Relaxed surfaces of ZnSnN2 (Pna21)

Miller indices refer to the conventional cell with roughly a = 5.8 Å, b = 6.7 Å, c = 5.5 Å. A slab's termination, or an adsorbate's site, needn't be the most stable one. Unless it was free, the lattice is the bulk crystal's, which may come from another functional.

A (110) slab (24 N, 12 Sn and 12 Zn atoms), relaxed in r2SCAN with the first 16 atoms held:
48
Lattice="5.4741 0 0 0 8.9175 0 0 0 26.818" pbc="T T F"
N 2.053 4.147 11.555
Zn 0 4.161 11.563
Zn 2.737 2.256 11.938
N 4.79 2.27 11.946
Zn 0 7.349 12.667
N 2.053 7.342 12.652
Sn 2.74 5.423 13.018
N 4.815 5.448 13.039
Sn 0.003 1.639 13.795
N 2.078 1.622 13.768
Sn 2.74 8.612 14.121
N 4.815 8.629 14.148
Sn 0.003 4.828 14.898
N 2.078 4.803 14.877
Zn 2.737 2.903 15.248
N 4.79 2.909 15.263
N 1.963 0.301 7.187
Zn 0.088 0.145 7.407
N 4.7 7.375 7.552
Zn 2.825 7.625 7.74
N 1.999 3.52 8.275
Sn 2.689 1.626 8.523
N 4.782 1.617 8.62
Zn 0.106 3.416 8.578
Sn 5.452 6.712 9.303
N 2.06 6.7 9.363
Sn 2.725 4.772 9.67
N 4.792 4.798 9.751
Sn 0.002 0.953 10.494
N 2.08 0.984 10.478
Zn 2.733 8.004 10.821
N 4.789 7.957 10.87
N 2.047 7.978 15.976
Zn 5.47 7.99 15.977
Zn 2.756 6.109 16.299
N 4.8 6.1 16.383
N 2.019 2.244 17.08
Zn 5.455 2.247 17.074
Sn 2.732 0.328 17.452
N 4.804 0.378 17.465
N 2.057 5.44 18.236
Sn 2.853 3.578 18.348
Sn 5.46 5.494 18.277
N 4.834 3.547 18.505
N 2.029 8.578 19.246
Zn 2.86 6.849 19.387
Sn 5.472 8.667 19.367
N 4.747 6.769 19.689

A (010) slab (16 N, 8 Sn and 8 Zn atoms), relaxed in r2SCAN:
32
Lattice="5.4741 0 0 0 5.847 0 0 0 26.071" pbc="T T F"
N 2.008 3.318 7.098
N 4.793 5.325 7.176
Sn 2.81 5.111 7.316
Zn 0.148 3.552 7.384
N 2.064 0.506 8.805
Sn 5.462 0.537 8.797
Zn 2.723 2.429 8.758
N 4.763 2.466 8.832
N 2.068 3.418 10.498
Sn 5.466 3.46 10.527
Zn 2.732 5.38 10.523
N 4.783 5.405 10.514
N 2.041 0.486 12.186
Zn 5.461 0.502 12.187
Sn 2.726 2.429 12.188
N 4.801 2.458 12.204
N 2.041 3.41 13.885
Zn 5.461 3.425 13.884
Sn 2.726 5.353 13.883
N 4.801 5.382 13.867
Sn 5.466 0.537 15.544
Zn 2.732 2.457 15.548
N 2.068 0.495 15.573
N 4.783 2.482 15.557
N 4.763 5.39 17.239
N 2.064 3.429 17.266
Sn 5.462 3.461 17.274
Zn 2.723 5.353 17.313
Zn 0.148 0.629 18.687
Sn 2.81 2.187 18.755
N 4.793 2.402 18.895
N 2.008 0.394 18.973

A (100) slab (16 N, 8 Sn and 8 Zn atoms), relaxed in r2SCAN:
32
Lattice="5.4741 0 0 0 6.733 0 0 0 24.0801" pbc="T T F"
N 4.757 2.57 7.155
Sn 2.833 5.88 7.334
N 4.81 5.868 7.264
Zn 2.902 2.528 7.496
Zn 5.449 4.146 8.038
N 2.033 0.846 8.113
Sn 5.43 0.928 8.058
N 2.006 4.196 8.14
Zn 2.756 0.832 10.142
N 4.792 0.821 10.085
Sn 2.74 4.21 10.12
N 4.803 4.221 10.115
Zn 5.461 5.899 11.03
N 2.059 2.506 11.052
Sn 5.453 2.511 11.059
N 2.04 5.902 11.061
Zn 2.723 2.533 13.05
N 4.777 2.535 13.02
Sn 2.716 5.877 13.021
N 4.796 5.873 13.028
Zn 0.019 4.198 13.938
Sn 0.003 0.844 13.96
N 2.066 0.855 13.966
N 2.055 4.187 13.995
N 4.743 0.83 15.94
Zn 2.712 0.78 16.042
N 4.77 4.213 15.967
Sn 2.693 4.294 16.022
Zn 0.165 5.895 16.584
Sn 0.096 2.513 16.746
N 2.073 2.501 16.816
N 2.019 5.936 16.925

A (120) slab (32 N, 16 Sn and 16 Zn atoms), relaxed in r2SCAN:
64
Lattice="5.4741 0 0 0 13.4938 0 0 0 24.0325" pbc="T T F"
N 1.998 10.093 7.129
N 2.093 3.378 7.233
N 2.012 13.474 7.163
Sn 0.162 6.82 7.303
N 2.115 6.762 7.258
Sn 0.126 3.408 7.427
Zn 0.143 10.141 7.453
Zn 0.128 13.468 7.492
Zn 2.715 8.508 7.969
Sn 2.684 11.735 8.017
Sn 2.714 1.617 8.077
N 4.786 1.684 8.114
Zn 2.723 5.1 8.052
N 4.744 5.108 8.106
N 4.737 8.463 8.128
N 4.762 11.822 8.146
Zn 0.019 1.676 10.139
N 2.054 1.678 10.071
N 2.04 5.048 10.058
Zn 0.006 5.09 10.131
N 2.057 8.455 10.076
Sn 5.467 8.474 10.113
N 2.064 11.828 10.072
Sn 5.47 11.83 10.123
Sn 2.734 3.361 11.019
N 4.815 3.394 11.031
Sn 2.712 6.749 11.003
N 4.789 6.755 11.039
Zn 2.7 10.152 11.014
Zn 2.715 13.491 11.026
N 4.771 0.038 11.056
N 4.75 10.142 11.066
N 2.052 0.02 12.993
Sn 5.449 0.026 13.029
N 2.078 3.381 13.001
Sn 5.471 3.413 13.013
N 2.034 6.737 12.976
Zn 5.452 6.778 13.006
N 2.013 10.126 12.966
Zn 5.437 10.116 13.019
Zn 2.743 1.685 13.902
Zn 2.756 5.098 13.893
Sn 2.733 8.438 13.91
Sn 2.73 11.795 13.92
N 4.777 1.727 13.974
N 4.791 5.097 13.961
N 4.801 8.441 13.961
N 4.794 11.814 13.956
N 2.007 1.666 15.926
N 2.049 5.091 15.919
N 2.025 8.446 15.886
N 2 11.805 15.904
Zn 5.46 1.675 15.981
Sn 5.451 5.158 15.955
Sn 5.421 8.533 16.015
Zn 5.452 11.761 16.063
Zn 2.865 6.801 16.54
Sn 2.863 3.366 16.606
Zn 2.88 10.128 16.579
Sn 2.899 13.449 16.729
N 4.852 0.012 16.775
N 4.83 3.396 16.8
N 4.749 6.795 16.869
N 4.735 10.176 16.903

A (121) slab (32 N, 16 Sn and 16 Zn atoms), relaxed in r2SCAN with the first 24 atoms held:
64
Lattice="8.0096 0 0 -0.527 10.4504 0 0 0 24.6035" pbc="T T F"
Zn 5.786 2.52 10.909
Sn 3.627 5.147 10.896
Sn 1.493 7.761 10.897
Zn 7.393 10.358 10.909
Sn 2.508 1.998 11.35
Zn 0.353 4.628 11.334
Zn 6.228 7.24 11.334
Sn 4.115 9.835 11.349
N 4.395 1.369 11.884
N 2.233 3.975 11.889
N 0.099 6.583 11.883
N 6.002 9.201 11.877
N 1.067 0.853 12.308
N 6.948 3.487 12.289
N 4.814 6.105 12.296
N 2.674 8.696 12.314
Sn 7.896 2.091 13.47
Sn 5.761 4.705 13.471
Zn 3.652 7.302 13.484
Zn 1.518 9.914 13.483
Zn 4.621 1.572 13.909
Zn 2.487 4.184 13.909
Sn 0.374 6.778 13.924
Sn 6.249 9.392 13.925
N 6.475 9.573 7.208
N 5.493 2.52 7.455
Sn 7.466 8.067 8.108
Sn 5.994 0.525 8.222
Zn 3.894 2.573 8.48
Sn 0.429 2.356 8.59
Zn 1.126 5.957 8.563
Sn 6.141 4.652 8.65
Zn 4.273 7.743 8.998
N 5.954 6.757 9.1
Zn 2.003 10.22 9.097
N 0.14 4.379 9.196
N 3.917 9.689 9.241
N 2.329 1.751 9.261
N 2.696 6.563 9.659
N 0.511 9.123 9.732
N 7.07 1.36 9.849
N 4.709 3.839 9.849
N 6.484 0.908 14.417
N 4.338 3.536 14.373
N 2.238 6.137 14.442
N 0.121 8.747 14.437
N 3.226 0.438 14.879
N 1.043 3.122 14.868
N 6.96 5.65 14.906
N 4.808 8.265 14.919
Zn 5.558 6.668 15.82
Zn 7.566 3.993 15.888
Sn 2.115 1.78 16.111
Zn 0.717 9.313 16.282
Sn 3.85 9.697 16.268
Sn 2.717 6.6 16.399
Zn 6.9 1.275 16.48
Sn 4.458 3.577 16.513
N 0.631 0.564 16.785
N 4.349 5.61 16.947
N 6.328 3.024 16.961
N 2.273 8.43 16.964
N 0.816 4.981 18.372
N 0.625 4.856 19.441

A (210) slab (32 N, 16 Sn and 16 Zn atoms), relaxed in r2SCAN with the first 24 atoms held:
64
Lattice="5.4741 0 0 0 14.6807 0 0 0 24.6101" pbc="T T F"
Sn 2.74 14.488 10.493
N 4.815 14.505 10.52
Zn 0 1.749 10.737
N 2.053 1.747 10.721
Zn 2.737 5.616 11.192
N 4.79 5.627 11.204
Zn 0 7.546 11.408
N 2.053 7.535 11.395
Zn 2.737 11.413 11.862
N 4.79 11.415 11.878
N 2.078 13.338 12.079
Sn 0.003 13.355 12.107
Sn 2.74 2.517 12.503
N 4.815 2.525 12.535
N 2.078 4.461 12.746
Sn 0.003 4.47 12.778
Sn 2.74 8.312 13.174
N 4.815 8.329 13.202
Zn 0 10.254 13.419
N 2.053 10.252 13.403
Zn 2.737 14.121 13.873
N 4.79 14.132 13.886
Zn 0 1.37 14.089
N 2.053 1.359 14.077
Sn 2.746 0.115 7.076
N 4.779 0.15 7.19
N 2.085 2.065 7.412
Sn 0.104 1.923 7.594
N 4.813 6.032 7.877
Sn 2.814 6.095 7.975
N 1.995 7.921 8.064
Zn 0.095 7.787 8.346
N 4.745 11.797 8.47
Zn 5.454 13.581 8.655
N 2.012 13.701 8.699
Zn 2.881 11.908 8.791
Zn 2.74 2.861 9.165
N 4.77 2.916 9.177
N 2.071 4.773 9.354
Sn 5.47 4.835 9.424
Sn 2.726 8.733 9.831
N 4.789 8.733 9.861
Sn 5.439 10.719 10.009
N 2.038 10.643 10.059
N 4.753 5.238 14.532
Zn 2.726 5.253 14.656
N 2.058 7.157 14.758
Sn 5.45 7.17 14.853
N 4.785 11.005 15.245
Sn 2.7 10.956 15.269
N 2.046 12.927 15.4
Sn 5.455 12.922 15.462
Zn 0.137 4.009 15.824
N 4.762 2.209 15.922
Sn 2.679 2.291 15.901
N 2.003 4.151 16.083
Zn 2.828 8.167 16.378
Zn 0.09 9.633 16.526
N 4.705 7.934 16.558
N 1.966 9.825 16.77
Zn 2.822 13.918 16.905
N 4.716 13.746 17.207
Sn 0.071 0.89 17.267
N 2.055 0.959 17.373

A (320) slab (56 N, 28 Sn and 28 Zn atoms), relaxed in r2SCAN with the first 48 atoms held:
112
Lattice="5.4741 0 0 0 23.34 0 0 0 27.812" pbc="T T F"
Sn 2.74 0.486 12.2
N 4.815 0.506 12.226
Zn 0 2.443 12.22
N 2.053 2.439 12.204
Zn 2.737 6.337 12.227
N 4.79 6.349 12.238
Zn 0 8.278 12.22
N 2.053 8.266 12.209
Zn 2.737 12.172 12.227
N 4.79 12.176 12.243
Sn 0.003 14.13 12.247
N 2.078 14.109 12.222
Sn 2.74 17.992 12.2
N 4.815 18.004 12.23
Sn 0.003 19.964 12.248
N 2.078 19.951 12.218
Sn 2.74 3.409 13.886
N 4.815 3.421 13.917
Sn 0.003 5.38 13.935
N 2.078 5.368 13.904
Sn 2.74 9.242 13.887
N 4.815 9.263 13.912
Zn 0 11.2 13.907
N 2.053 11.196 13.891
Zn 2.737 15.094 13.914
N 4.79 15.106 13.925
Zn 0 17.035 13.907
N 2.053 17.023 13.896
Zn 2.737 20.929 13.914
N 4.79 20.933 13.93
Sn 0.003 22.886 13.934
N 2.078 22.866 13.908
Zn 2.737 0.51 15.601
N 4.79 0.522 15.612
N 2.053 2.44 15.583
Zn 0 2.451 15.594
Zn 2.737 6.345 15.601
N 4.79 6.349 15.616
Sn 0.003 8.303 15.621
N 2.078 8.282 15.595
Sn 2.74 12.165 15.573
N 4.815 12.177 15.603
Sn 0.003 14.137 15.621
N 2.078 14.124 15.591
Sn 2.74 17.999 15.574
N 4.815 18.019 15.599
Zn 0 19.956 15.594
N 2.053 19.952 15.578
N 2.015 22.848 7.149
N 4.814 20.941 7.21
Sn 2.826 21.008 7.307
Zn 0.126 22.678 7.468
Sn 2.718 6.303 8.728
Sn 2.724 0.526 8.789
N 4.795 0.536 8.814
N 2.011 8.244 8.814
N 4.767 17.904 8.823
Sn 5.441 19.771 8.822
N 2.047 19.879 8.812
N 2.089 2.46 8.898
N 4.748 6.396 8.925
Sn 0.103 2.399 9.039
Zn 0.125 8.107 9.082
Zn 2.911 18.109 9.104
Sn 2.718 9.211 10.45
Zn 5.444 17.011 10.413
N 2.065 5.354 10.521
Sn 5.47 5.402 10.542
N 4.792 9.276 10.486
N 2.011 17 10.493
N 4.815 20.917 10.506
N 2.07 22.854 10.496
N 4.752 3.443 10.554
Zn 2.713 3.459 10.562
N 2.108 11.181 10.576
Sn 2.818 15.113 10.589
N 4.821 15.106 10.58
Zn 2.768 20.932 10.571
Zn 0.019 22.804 10.581
Sn 0.125 11.125 10.718
Zn 0.189 11.081 17.008
Zn 2.866 15.242 17.019
N 2.057 11.218 17.207
N 4.763 15.08 17.25
N 4.818 3.434 17.277
Sn 2.737 3.456 17.265
Zn 0.016 5.334 17.274
N 2.061 5.409 17.271
N 4.763 9.312 17.309
Zn 2.728 9.417 17.344
N 2.052 17.008 17.294
Sn 2.716 20.9 17.341
N 4.798 20.935 17.281
N 2.056 22.867 17.253
Sn 5.463 22.883 17.343
Sn 5.433 16.999 17.385
Zn 2.841 0.668 18.665
Zn 0.09 19.713 18.699
Zn 2.835 18.243 18.763
N 4.735 0.515 18.944
Sn 0.1 8.236 18.857
N 2.08 8.298 18.861
N 1.965 19.923 18.938
N 2.047 2.444 18.971
N 4.787 6.375 19.043
N 4.708 18.035 18.953
Sn 5.43 2.417 19.076
Sn 2.7 6.351 19.067
Zn 2.835 3.664 20.445
Zn 0.12 5.105 20.439
N 4.704 3.452 20.641
N 1.982 5.357 20.658

A (110) slab (48 N, 24 Sn and 24 Zn atoms), relaxed in r2SCAN:
96
Lattice="5.4741 0 0 0 17.835 0 0 0 27.9156" pbc="T T F"
N 1.969 0.321 7.103
Zn 0.108 0.105 7.345
N 4.71 16.243 7.482
Zn 2.85 16.565 7.66
N 2.008 3.524 8.23
N 1.988 12.406 8.263
Sn 2.683 1.601 8.467
Zn 0.124 3.363 8.535
N 4.767 1.609 8.598
Zn 0.091 12.36 8.573
N 4.81 10.544 8.654
Sn 2.804 10.632 8.714
N 2.043 15.628 9.323
Sn 5.437 15.65 9.252
N 2.099 6.707 9.444
Sn 2.717 4.748 9.644
Sn 0.12 6.636 9.608
N 4.79 4.784 9.7
Sn 2.722 13.742 9.666
N 4.785 13.719 9.739
N 2.062 0.982 10.431
Sn 5.459 0.941 10.463
N 2.077 9.849 10.475
Sn 0.004 9.891 10.487
Zn 2.719 16.929 10.808
N 4.772 16.865 10.842
Zn 2.738 7.971 10.862
N 4.774 7.987 10.88
N 2.056 4.149 11.543
N 2.055 13.074 11.543
Zn 0.019 4.101 11.612
Zn 0.001 13.109 11.573
Zn 2.714 2.223 11.896
N 4.775 2.251 11.928
Zn 2.75 11.217 11.948
N 4.796 11.18 11.941
Zn 5.464 16.276 12.642
Zn 0.017 7.327 12.742
N 2.055 7.336 12.676
N 2.043 16.272 12.653
Sn 2.74 5.398 13.012
N 4.819 5.437 13.037
Sn 2.737 14.366 13.001
N 4.812 14.36 13.04
N 2.068 1.632 13.765
Sn 5.466 1.626 13.789
N 2.085 10.533 13.754
Sn 0.009 10.563 13.786
Sn 2.746 8.606 14.129
Sn 2.729 17.543 14.127
N 4.822 8.635 14.161
N 4.805 17.537 14.151
Sn 0 4.803 14.915
N 2.075 4.809 14.875
N 2.082 13.731 14.879
Sn 0.003 13.771 14.904
Zn 2.755 11.842 15.173
N 4.792 11.833 15.24
Zn 2.727 2.893 15.274
N 4.78 2.897 15.262
Zn 0.013 7.952 15.967
N 2.059 7.989 15.975
N 2.038 16.918 15.988
Zn 5.451 16.946 16.019
Zn 2.738 6.06 16.343
Zn 2.756 15.067 16.303
N 4.792 6.095 16.373
N 4.793 15.02 16.372
N 2.037 11.182 17.036
Zn 5.456 2.24 17.107
N 2.035 2.304 17.074
Zn 0.001 11.197 17.054
Sn 2.741 9.278 17.429
N 4.814 9.319 17.441
Sn 2.722 0.393 17.452
N 4.799 0.352 17.484
N 2.048 5.45 18.177
Sn 5.459 5.427 18.25
N 2.053 14.384 18.216
Sn 2.857 12.532 18.308
Sn 5.454 14.421 18.272
N 4.836 12.462 18.471
N 4.78 3.541 18.593
Sn 2.7 3.519 18.664
Sn 0.067 8.537 19.202
Zn 2.828 6.809 19.343
N 2.073 8.625 19.261
N 2.03 17.56 19.318
Zn 2.861 15.806 19.381
Sn 5.42 17.568 19.448
N 4.725 6.762 19.653
N 4.745 15.645 19.685
Zn 0.113 2.604 20.255
N 1.973 2.926 20.433
Zn 2.845 1.229 20.57
N 4.706 1.012 20.813

A (210) slab (64 N, 32 Sn and 32 Zn atoms), relaxed in r2SCAN:
128
Lattice="5.4741 0 0 0 29.3614 0 0 0 25.2809" pbc="T T F"
Sn 2.77 0.134 7.109
N 4.801 0.143 7.166
N 2.094 2.066 7.423
Sn 0.114 1.915 7.62
N 4.822 6.044 7.833
N 4.803 20.698 7.894
Sn 2.825 6.124 7.956
N 1.997 7.944 8.033
Sn 2.82 20.774 8.028
N 1.986 22.598 8.097
Zn 0.1 7.797 8.324
Zn 0.09 22.414 8.399
N 4.703 11.859 8.501
N 4.745 26.48 8.476
Zn 5.465 28.254 8.642
N 1.958 13.758 8.736
N 2.021 28.383 8.7
Zn 2.83 12.067 8.756
Zn 2.885 26.584 8.818
Zn 0.082 13.519 8.919
Zn 2.752 2.888 9.178
N 4.781 2.914 9.19
N 4.742 17.494 9.223
N 2.079 4.794 9.319
Sn 0.008 4.842 9.374
Sn 5.43 19.35 9.354
N 2.034 19.456 9.367
Zn 2.88 17.658 9.505
Sn 2.724 8.781 9.791
N 4.788 8.75 9.833
Sn 2.726 23.411 9.847
N 4.789 23.405 9.904
N 2.047 10.689 10.036
Sn 5.436 10.729 9.999
Sn 5.446 25.381 9.994
N 2.043 25.325 10.087
Sn 2.701 14.507 10.447
Sn 2.744 29.2 10.489
N 4.816 29.212 10.495
N 4.782 14.506 10.555
N 2.048 1.772 10.726
Zn 5.456 16.405 10.665
Zn 0.005 1.733 10.806
N 2.01 16.433 10.791
N 4.788 5.644 11.132
Zn 2.745 5.664 11.192
Zn 2.751 20.309 11.225
N 4.8 20.29 11.169
N 2.047 7.563 11.343
Zn 5.467 7.585 11.409
N 2.053 22.214 11.418
Zn 5.468 22.198 11.438
Zn 2.725 11.441 11.893
N 4.782 11.395 11.881
Zn 2.742 26.094 11.906
N 4.791 26.082 11.865
Sn 5.458 13.34 12.128
N 2.063 13.369 12.111
N 2.069 28.032 12.054
Sn 5.461 28.02 12.074
Sn 2.722 2.539 12.539
N 4.804 2.549 12.538
Sn 2.737 17.158 12.562
N 4.807 17.174 12.612
Sn 0 4.509 12.719
N 2.07 4.493 12.669
N 2.067 19.118 12.743
Sn 5.459 19.128 12.742
Sn 2.721 8.327 13.153
N 4.8 8.298 13.17
Sn 2.724 23.008 13.207
N 4.807 22.997 13.227
Zn 5.462 10.226 13.387
N 2.045 10.272 13.4
Zn 0.005 24.935 13.374
N 2.054 24.946 13.416
Zn 2.731 28.83 13.843
Zn 2.73 14.081 13.872
N 4.784 14.103 13.938
N 4.79 28.814 13.863
Zn 0.014 1.358 14.056
N 2.063 1.377 14.112
Zn 0.008 16.003 14.089
N 2.051 16.023 14.149
N 4.747 5.234 14.49
Zn 2.742 19.934 14.475
Zn 2.719 5.262 14.616
N 4.785 19.895 14.555
N 2.045 7.161 14.726
Sn 5.438 7.16 14.834
Sn 0.006 21.829 14.792
N 2.079 21.817 14.786
N 4.784 10.978 15.245
N 4.78 25.703 15.194
Sn 2.699 10.938 15.282
Sn 2.709 25.647 15.287
N 2.051 12.917 15.448
N 2.052 27.624 15.377
Sn 5.463 27.617 15.434
Sn 5.461 12.886 15.49
Zn 0.143 4.008 15.776
N 4.771 2.21 15.914
Sn 2.693 2.317 15.927
Sn 2.745 16.825 15.907
N 4.816 16.873 15.962
N 2.005 4.173 16.058
Zn 0.015 18.779 16.103
N 2.043 18.753 16.091
Zn 2.819 8.148 16.362
N 4.695 7.909 16.545
Zn 0.093 9.6 16.525
Zn 0.148 24.445 16.463
N 4.758 22.645 16.581
Zn 2.728 22.774 16.639
N 1.966 9.808 16.78
N 2.008 24.549 16.805
Zn 2.827 28.615 16.882
Zn 2.837 13.87 16.957
N 4.734 13.723 17.248
N 4.723 28.43 17.184
Sn 0.083 0.893 17.253
Sn 0.088 15.542 17.325
N 2.066 0.969 17.387
N 2.085 15.623 17.448
Sn 2.851 19.752 17.661
N 4.832 19.601 17.858
N 2.064 21.523 18.115
Sn 0.033 21.533 18.172
